Relaxed crystal structures

VOF (Cm), relaxed in r2SCAN+U:
{"group": "Cm", "cell": {"a": 9.21, "b": 6.207, "c": 4.615, "beta": 90.14}, "sites": [["V", "2a", 0.018, 0, 0], ["V", "2a", -0.0069, 0.5, 0.9566], ["V", "4b", 0.2366, 0.2384, 0.5152], ["O", "2a", 0.1481, 0, 0.3069], ["O", "2a", 0.3414, 0, 0.6962], ["O", "4b", 0.0952, 0.251, 0.8015], ["F", "2a", 0.1413, 0.5, 0.2999], ["F", "2a", 0.3469, 0.5, 0.6978], ["F", "4b", 0.8956, 0.2463, 0.1956]]}

V3O3F2 (C2/c), relaxed in r2SCAN+U:
{"group": "C2/c", "cell": {"a": 10.327, "b": 5.123, "c": 7.218, "beta": 111.6}, "sites": [["V", "4b", 0, 0.5, 0], ["V", "8f", 0.1096, 0.0044, 0.2111], ["O", "4e", 0, 0.321, 0.25], ["O", "8f", 0.0782, 0.8302, 0.444], ["F", "8f", 0.1943, 0.3391, 0.6533]]}

V4O5F (C2), relaxed in r2SCAN+U:
{"group": "C2", "cell": {"a": 8.748, "b": 5.089, "c": 5.563, "beta": 122.55}, "sites": [["V", "4c", 0.0978, 0, 0.7995], ["V", "4c", 0.0998, 0.516, 0.2777], ["O", "2a", 0, 0.1841, 0], ["O", "4c", 0.1497, 0.8594, 0.4987], ["O", "4c", 0.1588, 0.6553, 0.999], ["F", "2b", 0, 0.3286, 0.5]]}

VOF (P42/m), relaxed in r2SCAN+U:
{"group": "P4_2/m", "cell": {"a": 6.507, "c": 3.092}, "sites": [["V", "4j", 0.7592, 0.2256, 0], ["O", "4j", 0.0448, 0.2554, 0], ["F", "4j", 0.4444, 0.2619, 0]]}
